Relaxed structures: P6/mmm YGa2(0001) on Fm-3m Cu(111)

1 cell of YGa2(0001) on 3 of Cu(111), with [2-1-10] along [1-21]; the film is strained by +5.0% and +5.0% in the plane and −7.3% along its normal. The learned potential PET-MAD placed the film on the substrate, for up to three pairs of terminations. DFT then relaxed up to 6 Å on each side of the interface, with the rest of the substrate held and the rest of the film rigid, and the same atoms of each slab alone.

The interface (18 Cu, 6 Ga and 3 Y atoms), relaxed in r2SCAN+rVV10:
27
Lattice="0 4.3716 0 -3.7859 -2.1858 0 0 0 35.84" pbc="T T F"
Cu -3.785 0.724 7.031
Cu -1.261 0.724 7.031
Cu -2.523 2.909 7.031
Cu -2.524 1.452 9.058
Cu 0 1.452 9.058
Cu -1.262 3.638 9.058
Cu -2.519 0.002 11.091
Cu -3.781 2.188 11.091
Cu -1.257 2.188 11.091
Cu -2.532 -1.45 13.136
Cu -1.263 0.734 13.135
Cu -0.002 2.925 13.136
Cu -1.297 -0.738 15.176
Cu -2.497 1.451 15.171
Cu -0.006 1.505 15.175
Cu -3.779 -2.179 17.042
Cu -2.52 0.004 17.375
Cu -1.261 2.186 17.384
Y -0.051 4.336 19.634
Ga -1.314 2.142 21.43
Ga -2.575 -0.042 21.647
Y -0.041 4.343 23.536
Ga -2.566 -0.032 25.38
Ga -1.304 2.154 25.389
Y -0.043 4.339 27.328
Ga -2.571 -0.035 28.944
Ga -1.31 2.153 28.942

The strained slab of P6/mmm YGa2(0001) alone (6 Ga and 3 Y atoms), relaxed in r2SCAN+rVV10:
9
Lattice="0 4.3716 0 -3.7859 -2.1858 0 0 0 22.4" pbc="T T F"
Y -0.03 4.333 6.712
Ga -1.294 2.146 8.303
Ga -2.553 -0.035 8.357
Y -0.029 4.333 10.332
Ga -2.552 -0.04 12.146
Ga -1.29 2.146 12.155
Y -0.029 4.332 14.094
Ga -2.557 -0.042 15.711
Ga -1.296 2.146 15.709

The strained slab of P6/mmm YGa2(0001) alone (6 Ga and 3 Y atoms), relaxed in r2SCAN+rVV10:
9
Lattice="0 4.3716 0 -3.7859 -2.1858 0 0 0 22.4" pbc="T T F"
Ga -3.774 0.732 6.794
Ga -1.248 0.736 6.777
Y -2.512 2.919 8.325
Ga -3.776 0.729 10.265
Ga -1.247 0.739 10.258
Y -2.512 2.918 12.096
Ga -1.255 0.735 14.047
Ga -3.779 0.735 14.051
Y -2.521 -1.452 15.735
